Relaxed structures from a DFT study of these cases:
- an O vacancy with added H and F near the interface of amorphous SiO2 on amorphous InGaZnO4 (model 2)
- an O vacancy near the interface of amorphous SiO2 on amorphous InGaZnO4 (model 2)

They can include metastable forms and reference structures, such as a clean host or a free molecule. Learned potentials proposed many of the starting structures, and made any amorphous part.

A periodic cell (FGa20HIn20O149Si35Zn20), relaxed in r2SCAN:
246
Lattice="11 0 0 0 11 0 0 0 26.7144" pbc="T T T"
In 8.375 5.805 0.102
In 0.004 9.036 0.11
Zn 9.023 1.171 0.242
O 6.987 1.469 0.154
O 3.535 9.07 0.184
O 7.24 3.967 0.549
Zn 10.71 3.545 0.626
O 6.67 6.92 0.754
O 6.793 9.507 0.935
Zn 5.914 0.212 1.034
O 9.739 10.557 0.998
Ga 2.548 10.536 1.126
Zn 2.677 7.578 1.271
O 9.736 7.825 1.336
Zn 2.344 2.554 1.733
O 3.947 6.229 1.693
O 4.231 0.069 1.811
O 9.537 2.421 1.8
O 1.447 9.19 1.834
O 1.012 4.082 2.025
O 9.065 5.335 2.097
O 1.618 0.855 2.175
In 8.483 9.233 2.285
Zn 10.696 6.551 2.374
Zn 10.556 0.729 2.455
In 7.881 3.435 2.591
In 5.703 6.652 2.605
O 1.479 6.835 2.948
O 3.523 3.32 2.974
In 2.818 5.236 3.186
O 6.589 1.979 3.339
O 7.455 7.632 3.458
Ga 4.561 10.247 3.463
O 8.928 10.822 3.542
O 6.738 5.055 3.637
Ga 1.622 8.584 3.65
O 3.534 8.738 3.701
In 0.043 3.597 3.793
Ga 8.476 5.981 3.84
O 6.361 10.178 3.755
Zn 4.807 2.375 4.01
Zn 1.91 0.827 4.273
O 0.147 1.63 4.258
Ga 7.347 0.663 4.433
O 9.131 4.067 4.4
O 4.422 6.238 4.415
O 10.052 6.735 4.431
O 3.855 0.608 4.489
O 0.908 10.007 4.622
O 1.528 4.631 5.07
Zn 6.878 8.671 5.111
Zn 10.073 0.079 5.152
Ga 5.716 5.12 5.322
Ga 3.711 7.698 5.452
O 1.787 7.765 5.542
O 8.626 1.34 5.642
O 4.559 3.62 5.591
O 5.027 8.992 5.96
Ga 2.753 3.598 6.112
In 0.237 6.317 6.111
O 6.644 6.712 6.104
O 8.308 9.557 6.084
O 6.175 0.941 6.207
O 2.35 1.781 6.253
In 9.033 3.237 6.407
O 7.033 4.204 6.388
In 4.303 0.046 6.496
Ga 1.078 9.464 6.46
O 10.967 10.949 6.932
O 3.976 6.649 7.019
O 9.544 5.293 7.112
Zn 6.142 2.664 7.234
O 2.684 9.862 7.246
Zn 7.86 0.373 7.278
Ga 7.728 5.773 7.297
Ga 0.883 1.462 7.388
O 10.889 3.001 7.398
O 10.859 8.298 7.428
Zn 5.572 7.717 7.477
Ga 9.041 8.818 7.561
O 2.782 4.087 7.875
O 8.033 2.253 8.108
O 1.067 6.081 8.158
Ga 2.961 5.924 8.338
O 8.188 7.383 8.338
O 4.434 0.573 8.561
Zn 0.044 4.467 8.662
Zn 3.34 2.476 8.835
O 8.366 10.105 8.769
O 1.68 1.389 9.049
O 5.381 3.028 8.963
O 7.174 5.217 9.039
O 5.413 8.692 9.045
In 3.542 9.677 9.148
Ga 0.661 7.788 9.201
O 2.571 7.727 9.541
Ga 8.606 2.665 9.781
O 4.135 5.713 9.789
Ga 8.712 6.132 9.775
Ga 5.629 4.614 9.864
O 0.499 9.535 10.022
Zn 9.842 10.549 9.988
O 9.972 1.481 10.129
O 9.495 4.35 10.1
O 10.328 7.024 10.197
In 7.046 8.901 10.268
In 5.258 1.282 10.404
Ga 0.709 1.964 10.473
O 1.08 3.792 10.739
O 3.681 2.59 10.819
O 7.343 2.082 11.041
O 3.514 10.569 11.032
Ga 3.706 7.059 11.11
O 7.89 7.079 11.144
O 6.099 10.563 11.301
O 8.75 9.698 11.487
Ga 2.767 3.906 11.61
O 5.834 4.706 11.698
In 1.591 10.078 11.712
Zn 10.622 4.65 11.818
O 5.319 7.821 11.842
O 0.917 1.054 12.039
O 2.981 5.672 12.217
In 9.688 7.904 12.193
O 2.743 8.256 12.276
In 7.649 0.355 12.393
Zn 6.832 3.318 12.568
In 6.698 6.351 12.72
In 4.44 9.624 12.727
O 10.822 6.261 12.788
Zn 1.486 7.035 13.167
O 0.335 9.01 13.289
O 6.132 1.772 13.408
O 10.326 3.321 13.38
O 2.615 3.394 13.382
O 8.038 4.623 13.353
In 0.989 2.05 13.822
O 8.206 7.524 13.775
O 2.438 10.512 13.761
O 8.915 0.587 13.89
In 3.482 5.053 14.235
O 5.599 10.434 14.221
Si 9.21 4.058 14.354
O 5.313 6.17 14.386
Si 1.161 9.836 14.459
Si 5.615 0.971 14.731
O 0.163 0.025 14.979
H 9.869 5.098 15.13
O 2.214 6.492 15.08
O 4.162 1.501 15.247
Si 9.528 10.881 15.169
Si 8.257 7.973 15.321
O 8.494 3.05 15.415
O 9.073 9.355 15.411
O 4.107 8.18 15.649
O 1.636 2.455 15.675
Si 5.367 7.162 15.702
O 1.518 8.918 15.731
O 6.704 8.027 15.811
O 6.639 1.242 15.973
Si 3.152 2.393 16.118
O 3.882 3.959 16.138
Si 2.579 7.754 16.055
O 8.989 6.944 16.335
Si 8.057 1.877 16.438
O 9.177 0.716 16.498
O 5.178 6.136 16.943
Si 4.666 4.684 17.423
O 2.556 7.534 17.645
O 3.122 1.983 17.668
O 5.882 3.776 17.904
Si 8.853 6.487 17.871
O 8.028 2.431 17.956
O 8.138 5.063 17.993
O 0.729 0.848 18.481
Si 7.371 3.763 18.555
O 3.643 4.854 18.636
O 10.301 6.44 18.555
F 7.954 7.549 18.628
Si 2.016 1.826 18.828
Si 2.651 7.957 19.206
O 1.429 3.249 19.327
O 9.896 9.809 19.421
O 3.028 9.507 19.451
Si 10.868 0.114 19.66
O 1.253 7.567 19.888
O 2.922 1.128 19.981
Si 10.929 6.676 20.029
O 3.767 7.085 19.967
Si 3.88 5.49 20.118
O 7.372 3.733 20.169
O 9.939 1.215 20.432
Si 2.6 10.647 20.537
O 5.359 5.256 20.644
Si 1.356 4.048 20.737
O 0.227 5.216 20.678
O 1.005 10.565 20.687
Si 9.372 9.098 20.829
O 9.909 7.578 20.901
O 2.767 4.793 21.052
O 7.775 9.136 21.139
Si 6.515 4.416 21.372
Si 9.402 0.732 21.895
O 1.105 2.913 21.86
O 7.782 0.642 22.024
O 9.882 10.149 22.006
O 3.255 10.497 21.974
O 7.391 5.426 22.248
O 5.799 3.282 22.265
O 5.695 9.928 22.439
Si 7.281 10.106 22.366
O 10.04 1.709 23.003
Si 4.404 10.644 23.073
Si 0.509 2.355 23.244
O 4.836 1.148 23.444
O 9.65 5.058 23.437
O 8.711 7.444 23.417
Si 8.248 5.888 23.542
Si 5.274 2.676 23.646
O 7.886 9.825 23.853
O 1.386 1.257 24.067
O 3.928 3.417 24.219
O 0.536 3.567 24.293
O 0.953 6.083 24.313
O 3.848 9.945 24.407
Si 10.798 4.967 24.542
Si 8.866 8.674 24.457
O 6.446 2.861 24.762
O 3.244 7.369 24.847
O 7.535 5.61 24.935
O 10.333 9.107 24.883
Si 2.069 6.415 25.434
Si 4.005 8.694 25.406
O 5.595 8.388 25.463
Si 1.208 1.291 25.693
Si 3.454 3.559 25.756
O 8.163 8.168 25.859
O 2.741 4.991 25.962
O 10.235 4.968 26.083
O 10.784 1.862 26.212
O 2.38 2.387 26.292
O 1.536 10.83 26.289
Si 6.366 2.931 26.384
O 1.315 7.183 26.636
Si 6.724 8.278 26.583
O 4.761 3.203 26.692

A periodic cell (FGa20HIn20O149Si35Zn20, charge +1, net moment 1 μB), relaxed in r2SCAN:
246
Lattice="11 0 0 0 11 0 0 0 26.7144" pbc="T T T"
In 8.345 5.76 0.065
In 0.002 9.051 0.137
Zn 9.004 1.196 0.239
O 6.967 1.458 0.162
O 3.539 9.084 0.195
Zn 10.713 3.556 0.617
O 7.227 3.946 0.551
O 6.669 6.893 0.754
O 6.786 9.48 0.942
Zn 5.878 0.163 0.951
O 9.706 10.59 1.049
Ga 2.553 10.546 1.137
Zn 2.676 7.588 1.268
O 9.755 7.883 1.397
Zn 2.35 2.571 1.711
O 3.943 6.233 1.691
O 4.236 0.082 1.818
O 9.541 2.434 1.802
O 1.447 9.211 1.848
O 1.013 4.095 2.021
O 9.061 5.349 2.08
O 1.629 0.873 2.204
In 8.455 9.241 2.314
Zn 10.701 6.549 2.36
Zn 10.576 0.768 2.452
In 7.885 3.442 2.588
In 5.703 6.646 2.598
O 1.48 6.848 2.945
O 3.49 3.314 3.009
In 2.813 5.246 3.179
O 6.606 2.011 3.397
O 7.452 7.636 3.464
Ga 4.582 10.251 3.46
O 6.745 5.061 3.634
O 8.966 10.866 3.564
Ga 1.61 8.593 3.652
O 3.526 8.762 3.715
In 0.054 3.61 3.79
Ga 8.482 5.988 3.826
O 6.392 10.18 3.752
Zn 4.806 2.388 4.008
Zn 1.929 0.863 4.291
O 0.14 1.637 4.269
O 9.137 4.054 4.395
O 4.425 6.241 4.41
O 10.058 6.724 4.427
O 3.883 0.605 4.506
Ga 7.323 0.675 4.469
O 0.867 10.017 4.632
O 1.53 4.648 5.07
Zn 6.891 8.653 5.127
Zn 10.092 0.044 5.155
Ga 5.724 5.125 5.314
Ga 3.714 7.705 5.442
O 1.786 7.782 5.536
O 4.575 3.621 5.609
O 8.67 1.292 5.675
O 5.044 8.993 5.956
Ga 2.759 3.619 6.104
In 0.236 6.317 6.116
O 6.638 6.71 6.107
O 8.354 9.542 6.058
O 6.224 0.936 6.207
O 2.334 1.803 6.214
In 9.052 3.258 6.405
O 7.051 4.201 6.369
In 4.338 0.025 6.501
Ga 1.088 9.456 6.468
O 10.972 10.967 6.913
O 3.968 6.658 7.008
O 9.545 5.302 7.099
Zn 6.138 2.686 7.222
O 2.69 9.878 7.242
Zn 7.875 0.368 7.325
Ga 7.734 5.776 7.292
Ga 0.892 1.484 7.376
O 10.89 3.013 7.408
O 10.867 8.307 7.432
Zn 5.567 7.707 7.486
Ga 9.044 8.807 7.565
O 2.785 4.09 7.872
O 8.02 2.262 8.092
O 1.07 6.081 8.154
Ga 2.963 5.937 8.338
O 8.182 7.38 8.334
O 4.449 0.583 8.548
Zn 0.092 4.455 8.705
Zn 3.36 2.482 8.825
O 8.37 10.098 8.763
O 1.701 1.398 9.026
O 5.383 3.032 8.952
O 7.183 5.203 9.025
O 5.416 8.716 9.028
Ga 0.665 7.791 9.208
In 3.537 9.682 9.152
O 2.574 7.726 9.531
Ga 8.61 2.659 9.782
O 4.151 5.725 9.775
Ga 8.717 6.121 9.773
Ga 5.638 4.62 9.865
O 0.506 9.542 10.012
Zn 9.83 10.535 10.015
O 9.985 1.472 10.076
O 9.497 4.34 10.097
O 10.325 7.026 10.186
In 7.024 8.873 10.296
In 5.258 1.27 10.42
Ga 0.715 1.953 10.455
O 1.081 3.791 10.703
O 3.691 2.604 10.798
O 7.344 2.063 11.028
O 3.514 10.581 11.027
Ga 3.716 7.055 11.112
O 7.891 7.057 11.143
O 6.09 10.552 11.302
O 8.736 9.682 11.489
Ga 2.761 3.911 11.599
O 5.843 4.697 11.692
In 1.591 10.074 11.712
Zn 10.62 4.634 11.823
O 5.335 7.824 11.827
O 0.918 1.054 12.021
O 2.99 5.668 12.209
In 9.687 7.891 12.2
O 2.753 8.255 12.266
In 7.621 0.33 12.424
Zn 6.849 3.31 12.562
In 6.703 6.337 12.729
In 4.432 9.619 12.739
O 10.839 6.255 12.767
Zn 1.496 7.035 13.176
O 8.052 4.615 13.337
O 0.342 9.003 13.279
O 6.116 1.776 13.394
O 10.333 3.317 13.371
O 2.607 3.385 13.359
In 0.986 2.036 13.819
O 8.212 7.51 13.772
O 2.439 10.507 13.752
O 8.932 0.591 13.872
In 3.477 5.033 14.24
O 5.621 10.441 14.203
Si 9.219 4.055 14.349
O 5.307 6.16 14.374
Si 1.162 9.829 14.456
Si 5.613 0.978 14.729
O 0.166 0.022 14.968
H 9.877 5.104 15.114
O 2.215 6.487 15.07
O 4.156 1.49 15.245
Si 9.528 10.881 15.161
Si 8.258 7.968 15.319
O 8.503 3.048 15.405
O 9.071 9.355 15.389
O 4.107 8.175 15.631
O 1.638 2.457 15.664
Si 5.365 7.153 15.694
O 1.519 8.909 15.723
O 6.701 8.02 15.794
O 6.643 1.252 15.959
Si 3.149 2.382 16.124
O 3.879 3.947 16.136
Si 2.582 7.748 16.051
O 8.992 6.947 16.335
Si 8.062 1.881 16.434
O 9.176 0.714 16.487
O 5.174 6.126 16.931
Si 4.662 4.678 17.423
O 2.564 7.531 17.639
O 3.109 1.968 17.669
O 8.032 2.435 17.95
O 5.874 3.765 17.904
Si 8.843 6.487 17.872
O 8.117 5.068 17.979
O 0.717 0.842 18.49
Si 7.366 3.763 18.551
O 3.636 4.854 18.63
O 10.287 6.426 18.561
F 7.947 7.553 18.624
Si 2.007 1.817 18.836
Si 2.645 7.955 19.204
O 1.425 3.244 19.331
O 9.882 9.806 19.435
O 3.02 9.504 19.451
Si 10.858 0.108 19.671
O 1.241 7.567 19.873
O 2.913 1.12 19.991
Si 10.923 6.67 20.03
O 3.756 7.082 19.969
Si 3.876 5.488 20.114
O 7.373 3.734 20.165
O 9.932 1.207 20.449
Si 2.591 10.637 20.541
O 5.359 5.259 20.63
Si 1.357 4.045 20.738
O 0.231 5.215 20.685
O 0.996 10.555 20.696
Si 9.367 9.09 20.842
O 9.906 7.571 20.909
O 2.771 4.783 21.053
O 7.77 9.123 21.16
Si 6.52 4.431 21.361
Si 9.399 0.723 21.912
O 1.104 2.913 21.866
O 9.874 10.139 22.026
O 3.241 10.478 21.983
O 7.78 0.634 22.052
O 7.402 5.454 22.219
O 5.809 3.309 22.275
Si 7.274 10.098 22.38
O 5.688 9.928 22.451
O 10.041 1.702 23.019
Si 4.395 10.65 23.071
Si 0.509 2.353 23.246
O 4.814 1.163 23.42
O 9.642 5.033 23.433
O 8.759 7.434 23.442
Si 8.253 5.886 23.524
Si 5.263 2.685 23.637
O 7.864 9.801 23.874
O 1.385 1.255 24.078
O 3.918 3.427 24.221
O 0.542 3.564 24.302
O 0.935 6.093 24.32
O 3.858 9.968 24.428
Si 10.794 4.962 24.534
Si 8.867 8.673 24.474
O 6.426 2.846 24.769
O 7.511 5.601 24.903
O 3.225 7.387 24.858
O 10.315 9.157 24.926
Si 2.053 6.426 25.439
Si 4.002 8.704 25.41
O 5.59 8.376 25.473
Si 1.196 1.295 25.697
Si 3.44 3.57 25.753
O 8.172 8.137 25.875
O 2.727 5.002 25.967
O 10.223 4.967 26.078
O 10.771 1.861 26.223
O 2.365 2.397 26.302
O 1.519 10.842 26.319
Si 6.341 2.918 26.385
O 1.3 7.192 26.649
Si 6.725 8.251 26.583
O 4.741 3.205 26.701

A periodic cell (FGa20HIn20O149Si35Zn20, charge +2), relaxed in r2SCAN:
246
Lattice="11 0 0 0 11 0 0 0 26.7144" pbc="T T T"
In 8.338 5.754 0.044
In 0.021 9.061 0.132
Zn 9.017 1.203 0.228
O 6.984 1.462 0.172
O 3.554 9.072 0.208
Zn 10.72 3.563 0.608
O 7.233 3.947 0.551
O 6.672 6.894 0.757
Zn 5.887 0.165 0.945
O 6.8 9.485 0.939
Ga 2.573 10.545 1.136
O 9.736 10.607 1.062
Zn 2.677 7.594 1.276
O 9.774 7.918 1.416
Zn 2.345 2.562 1.699
O 3.936 6.231 1.689
O 4.248 0.085 1.823
O 9.553 2.442 1.812
O 1.465 9.214 1.853
O 1.022 4.091 2.019
O 9.072 5.367 2.068
O 1.634 0.864 2.226
In 8.448 9.246 2.325
Zn 10.703 6.56 2.354
Zn 10.549 0.759 2.479
In 7.88 3.445 2.581
In 5.702 6.645 2.593
O 1.488 6.857 2.93
O 3.483 3.296 3.004
In 2.808 5.235 3.171
O 6.606 2.013 3.399
O 7.451 7.634 3.464
Ga 4.594 10.246 3.463
O 6.748 5.061 3.625
O 8.974 10.865 3.559
Ga 1.624 8.599 3.662
O 3.543 8.751 3.708
In 0.044 3.606 3.778
Ga 8.486 5.991 3.818
O 6.404 10.183 3.763
Zn 4.802 2.372 4.004
O 0.126 1.62 4.243
Zn 1.927 0.862 4.314
O 9.133 4.06 4.386
O 4.423 6.226 4.404
O 10.068 6.725 4.417
O 3.883 0.593 4.516
Ga 7.333 0.686 4.473
O 0.89 10.021 4.641
O 1.527 4.649 5.05
Zn 6.905 8.649 5.13
Zn 10.065 10.998 5.186
Ga 5.727 5.12 5.306
Ga 3.722 7.69 5.438
O 1.795 7.776 5.532
O 4.574 3.611 5.6
O 8.669 1.301 5.684
O 5.054 8.979 5.951
O 8.391 9.535 6.04
Ga 2.755 3.621 6.084
In 0.234 6.319 6.115
O 6.641 6.713 6.102
O 6.223 0.933 6.212
O 2.291 1.813 6.172
In 9.04 3.261 6.398
O 7.044 4.205 6.368
Ga 1.101 9.455 6.475
In 4.364 10.994 6.507
O 10.98 10.958 6.926
O 3.972 6.645 7.007
O 9.542 5.304 7.093
Zn 6.129 2.686 7.211
O 2.704 9.874 7.246
Zn 7.885 0.388 7.332
Ga 7.735 5.782 7.29
Ga 0.876 1.491 7.369
O 10.873 3.015 7.405
O 10.878 8.302 7.434
Zn 5.566 7.697 7.487
Ga 9.056 8.811 7.567
O 2.782 4.078 7.856
O 7.993 2.277 8.102
O 1.068 6.072 8.153
Ga 2.958 5.929 8.333
O 8.193 7.383 8.337
O 4.445 0.594 8.553
Zn 0.073 4.456 8.701
Zn 3.374 2.481 8.815
O 8.37 10.105 8.752
O 5.363 3.045 8.938
O 1.712 1.42 9.009
O 7.17 5.216 9.02
O 5.419 8.728 9.015
Ga 0.666 7.79 9.213
In 3.536 9.681 9.161
O 2.572 7.727 9.529
Ga 8.6 2.655 9.791
O 4.128 5.712 9.78
Ga 8.71 6.121 9.78
Ga 5.633 4.631 9.865
O 9.99 1.478 10.05
O 0.496 9.542 10.013
Zn 9.82 10.542 10.02
O 9.485 4.341 10.098
O 10.327 7.021 10.196
In 7.017 8.873 10.296
In 5.255 1.26 10.435
Ga 0.717 1.957 10.445
O 1.08 3.794 10.694
O 3.696 2.615 10.783
O 7.33 2.053 11.027
O 3.51 10.584 11.031
Ga 3.707 7.05 11.116
O 7.887 7.062 11.144
O 6.08 10.54 11.304
O 8.725 9.688 11.485
Ga 2.757 3.921 11.593
O 5.841 4.699 11.686
In 1.583 10.073 11.712
Zn 10.61 4.61 11.821
O 5.326 7.822 11.822
O 0.917 1.055 12.008
O 2.98 5.67 12.219
In 9.675 7.909 12.204
O 2.744 8.255 12.262
In 7.588 0.314 12.455
Zn 6.845 3.31 12.558
In 6.698 6.336 12.732
O 10.853 6.258 12.725
In 4.422 9.612 12.752
Zn 1.5 7.039 13.196
O 2.619 3.37 13.344
O 8.059 4.612 13.315
O 0.341 8.988 13.28
O 6.089 1.788 13.386
O 10.342 3.317 13.364
O 2.433 10.502 13.746
In 0.991 2.025 13.815
O 8.22 7.5 13.77
O 8.939 0.604 13.858
O 5.64 10.452 14.187
Si 9.221 4.057 14.337
In 3.473 5.018 14.251
O 5.303 6.151 14.368
Si 1.157 9.825 14.458
Si 5.606 0.987 14.73
O 0.163 0.023 14.955
H 9.883 5.13 15.074
O 2.208 6.485 15.065
Si 9.523 10.889 15.152
O 4.146 1.474 15.254
Si 8.257 7.969 15.318
O 8.514 3.062 15.403
O 9.058 9.363 15.367
O 4.101 8.171 15.613
O 1.639 2.471 15.651
Si 5.36 7.147 15.689
O 1.514 8.905 15.721
O 6.696 8.016 15.778
O 6.648 1.27 15.945
Si 3.144 2.377 16.133
O 3.88 3.938 16.139
Si 2.58 7.746 16.054
O 8.995 6.955 16.334
Si 8.066 1.893 16.433
O 9.176 0.721 16.477
O 5.163 6.125 16.924
Si 4.661 4.675 17.428
O 2.566 7.533 17.638
O 3.092 1.959 17.673
O 8.038 2.442 17.946
O 5.877 3.765 17.899
Si 8.842 6.494 17.874
O 8.114 5.074 17.97
O 0.706 0.84 18.501
Si 7.368 3.769 18.549
O 3.634 4.849 18.632
O 10.284 6.431 18.563
F 7.942 7.561 18.617
Si 1.996 1.813 18.848
Si 2.644 7.955 19.208
O 1.419 3.243 19.335
O 9.872 9.807 19.447
O 3.016 9.504 19.456
Si 10.85 0.106 19.684
O 1.24 7.564 19.874
O 2.905 1.118 20
Si 10.92 6.671 20.034
O 3.756 7.08 19.967
Si 3.872 5.487 20.117
O 7.376 3.737 20.161
O 9.928 1.205 20.467
Si 2.585 10.633 20.55
O 5.356 5.256 20.632
Si 1.351 4.047 20.741
O 0.224 5.216 20.689
O 0.99 10.55 20.706
O 9.902 7.569 20.915
Si 9.36 9.087 20.853
O 2.766 4.785 21.055
O 7.764 9.118 21.177
Si 6.523 4.434 21.357
Si 9.397 0.718 21.928
O 1.1 2.917 21.873
O 9.869 10.133 22.042
O 3.234 10.472 21.993
O 7.778 0.631 22.075
O 7.41 5.465 22.204
O 5.823 3.314 22.282
Si 7.269 10.095 22.393
O 5.683 9.927 22.47
O 10.044 1.694 23.038
Si 4.388 10.653 23.077
Si 0.51 2.352 23.25
O 4.803 1.169 23.422
O 9.644 5.027 23.434
Si 8.259 5.886 23.51
O 8.778 7.431 23.452
Si 5.267 2.686 23.635
O 7.856 9.792 23.891
O 1.394 1.257 24.083
O 3.928 3.436 24.227
O 0.545 3.561 24.314
O 0.938 6.095 24.326
O 3.858 9.976 24.445
Si 10.798 4.961 24.532
Si 8.871 8.673 24.478
O 6.43 2.837 24.772
O 7.502 5.597 24.886
O 3.232 7.386 24.868
O 10.315 9.174 24.934
Si 2.057 6.426 25.443
Si 4.012 8.703 25.411
O 5.6 8.38 25.476
Si 1.207 1.299 25.698
Si 3.449 3.575 25.757
O 8.186 8.122 25.884
O 2.728 5.002 25.979
O 10.223 4.973 26.078
O 10.783 1.862 26.235
O 2.375 2.398 26.313
O 1.532 10.846 26.33
Si 6.346 2.917 26.384
Si 6.736 8.251 26.583
O 4.748 3.207 26.71
O 1.304 7.198 26.654

A periodic cell (FGa20HIn20O149Si35Zn20, charge +2), relaxed in HSE06:
246
Lattice="11 0 0 0 11 0 0 0 26.7144" pbc="T T T"
O 6.969 1.448 0.134
In 8.367 5.749 0.078
In 0.026 9.051 0.101
Zn 9.029 1.168 0.202
O 3.568 9.088 0.166
O 7.248 3.938 0.534
Zn 10.716 3.545 0.608
O 6.728 6.906 0.755
Zn 5.882 0.149 0.932
O 6.801 9.474 0.938
O 9.754 10.567 0.98
Ga 2.562 10.56 1.103
Zn 2.708 7.601 1.245
O 9.789 7.856 1.348
Zn 2.347 2.599 1.71
O 3.979 6.266 1.725
O 4.237 0.074 1.804
O 9.525 2.42 1.769
O 1.478 9.211 1.817
O 0.992 4.108 2.029
O 1.629 0.888 2.15
O 9.058 5.343 2.077
In 8.516 9.231 2.249
Zn 10.727 6.536 2.337
Zn 10.566 0.754 2.41
In 7.897 3.445 2.574
In 5.738 6.668 2.597
O 3.481 3.347 3.014
O 1.499 6.851 2.953
In 2.842 5.274 3.191
O 6.598 2.029 3.359
O 7.461 7.652 3.46
Ga 4.546 10.277 3.461
O 8.929 10.804 3.525
O 6.752 5.08 3.642
Ga 1.633 8.604 3.628
O 3.528 8.77 3.733
In 0.06 3.609 3.794
Ga 8.488 6 3.804
O 6.334 10.2 3.788
Zn 4.802 2.396 4.004
Zn 1.9 0.818 4.215
O 0.154 1.647 4.247
Ga 7.369 0.664 4.351
O 9.145 4.061 4.375
O 4.422 6.26 4.446
O 10.06 6.72 4.416
O 3.832 0.632 4.492
O 0.908 10.009 4.618
Zn 10.084 0.121 5.126
O 1.517 4.639 5.092
Zn 6.85 8.694 5.103
Ga 5.729 5.141 5.309
Ga 3.693 7.713 5.467
O 8.58 1.329 5.61
O 4.567 3.646 5.606
O 1.772 7.778 5.554
O 4.997 9.006 5.99
Ga 2.758 3.604 6.106
In 0.251 6.323 6.067
O 6.624 6.725 6.135
O 8.244 9.575 6.141
O 6.106 0.963 6.267
O 2.355 1.796 6.322
In 8.981 3.225 6.35
O 7.038 4.227 6.399
In 4.254 0.063 6.492
Ga 1.07 9.474 6.451
O 10.956 10.955 6.924
O 9.532 5.311 7.088
O 3.913 6.708 7.089
Zn 7.793 0.366 7.225
Zn 6.094 2.698 7.204
Ga 7.721 5.79 7.302
O 2.659 9.87 7.276
Ga 0.842 1.486 7.386
O 10.809 2.993 7.367
O 10.849 8.305 7.436
Zn 5.546 7.73 7.475
Ga 9.046 8.827 7.558
O 2.767 4.09 7.872
O 8.027 2.238 8.094
O 1.027 6.083 8.19
Ga 2.919 5.889 8.353
O 8.231 7.386 8.359
Zn 10.847 4.524 8.545
O 4.344 0.567 8.591
Zn 3.252 2.464 8.836
O 8.367 10.106 8.802
O 5.349 3.058 8.949
O 1.542 1.473 9.095
O 7.09 5.301 9.053
O 5.419 8.696 9.062
In 3.55 9.634 9.136
Ga 0.595 7.755 9.191
O 2.496 7.753 9.638
Ga 8.569 2.676 9.756
Ga 5.563 4.636 9.843
Ga 8.66 6.143 9.799
O 4.021 5.676 9.886
O 0.381 9.48 10.027
Zn 9.827 10.601 9.989
O 9.433 4.361 10.076
In 7.077 9.011 10.186
In 5.251 1.29 10.312
O 9.871 1.503 10.342
O 10.304 6.992 10.28
Ga 0.642 1.961 10.587
O 3.676 2.592 10.803
O 7.231 2.03 10.951
O 0.983 3.715 11.105
O 7.828 7.184 11.131
O 3.445 10.461 11.052
Ga 3.506 7.051 11.164
O 6.064 10.574 11.316
O 8.735 9.762 11.602
Ga 2.753 3.85 11.682
O 5.928 4.74 11.711
In 1.526 9.954 11.656
O 5.108 7.851 11.852
O 0.966 0.921 12.05
Zn 10.438 4.488 12.121
In 9.693 7.886 12.15
In 7.673 0.413 12.325
O 2.924 5.613 12.339
O 2.589 8.203 12.42
Zn 6.789 3.272 12.484
In 6.482 6.526 12.575
In 4.409 9.665 12.72
O 8.645 3.548 12.954
O 10.668 6.211 12.994
Zn 1.434 6.83 13.239
O 0.228 9.052 13.265
O 3.027 3.221 13.411
O 6.352 1.707 13.533
O 8.118 7.387 13.729
In 1.583 1.726 13.836
O 2.392 10.547 13.847
O 10.886 2.985 13.88
O 9.077 0.942 13.983
Si 9.354 2.686 14.109
O 5.653 10.367 14.226
In 3.571 4.942 14.315
O 5.405 6.103 14.402
Si 1.131 9.732 14.443
Si 5.75 0.874 14.807
O 8.875 9.464 15.143
O 0.172 10.867 15.115
O 2.275 6.314 15.179
Si 8.149 8.046 15.163
Si 9.582 10.922 15.226
O 4.333 1.415 15.352
O 8.658 2.941 15.559
H 9.774 6.444 15.629
O 4.135 8.095 15.604
O 1.502 8.709 15.618
O 1.868 2.287 15.742
Si 5.389 7.09 15.715
O 6.737 7.963 15.884
O 6.766 1.11 16.066
Si 2.623 7.646 16.055
O 4.028 3.881 16.21
O 9.125 6.939 16.161
Si 3.345 2.305 16.257
O 9.22 0.604 16.618
Si 8.124 1.799 16.605
O 5.235 6.099 16.965
Si 4.742 4.656 17.492
O 2.622 7.563 17.647
O 3.312 1.946 17.81
O 8.234 5.068 17.93
Si 8.942 6.472 17.855
O 5.988 3.792 17.969
O 8.105 2.426 18.075
F 8.021 7.641 18.318
O 0.85 0.84 18.506
O 10.395 6.509 18.457
Si 7.462 3.791 18.619
O 3.701 4.855 18.668
Si 2.127 1.809 18.904
Si 2.725 7.987 19.211
O 1.528 3.247 19.334
O 9.959 9.823 19.385
O 3.105 9.529 19.453
Si 10.954 0.105 19.662
O 1.311 7.597 19.86
Si 0.001 6.706 19.989
O 3.824 7.101 19.966
O 2.97 1.123 20.102
Si 3.919 5.511 20.149
O 7.5 3.864 20.21
O 10.025 1.216 20.409
O 0.261 5.227 20.571
O 5.401 5.265 20.642
Si 2.655 10.618 20.587
Si 1.398 4.066 20.726
O 1.06 10.51 20.686
O 9.922 7.58 20.8
Si 9.419 9.12 20.794
O 2.784 4.843 21.067
O 7.825 9.147 21.086
Si 6.571 4.486 21.408
Si 9.454 0.741 21.863
O 1.108 2.964 21.854
O 7.837 0.648 21.952
O 9.928 10.155 21.97
O 3.282 10.403 22.021
O 7.407 5.539 22.249
O 5.885 3.323 22.267
Si 7.332 10.121 22.319
O 5.749 9.947 22.386
O 10.07 1.718 22.974
Si 4.471 10.648 23.061
Si 0.524 2.385 23.236
O 4.87 1.177 23.342
O 9.661 5.087 23.428
O 8.786 7.489 23.411
Si 8.285 5.951 23.544
Si 5.311 2.688 23.62
O 7.93 9.856 23.806
O 1.411 1.295 24.049
O 3.962 3.421 24.186
O 0.534 3.59 24.284
O 0.961 6.104 24.298
O 3.985 10.001 24.442
Si 10.808 4.993 24.535
Si 8.903 8.722 24.451
O 6.464 2.848 24.752
O 3.238 7.432 24.793
O 7.551 5.662 24.916
O 10.358 9.17 24.889
Si 2.094 6.452 25.396
Si 4.044 8.708 25.395
O 5.614 8.327 25.472
Si 1.233 1.325 25.674
Si 3.479 3.59 25.717
O 8.191 8.213 25.841
O 2.799 5.038 25.905
O 10.242 4.985 26.072
O 10.805 1.874 26.195
O 2.388 2.444 26.269
O 1.579 10.871 26.267
Si 6.365 2.911 26.37
O 1.351 7.201 26.613
Si 6.759 8.255 26.572
O 4.77 3.217 26.666
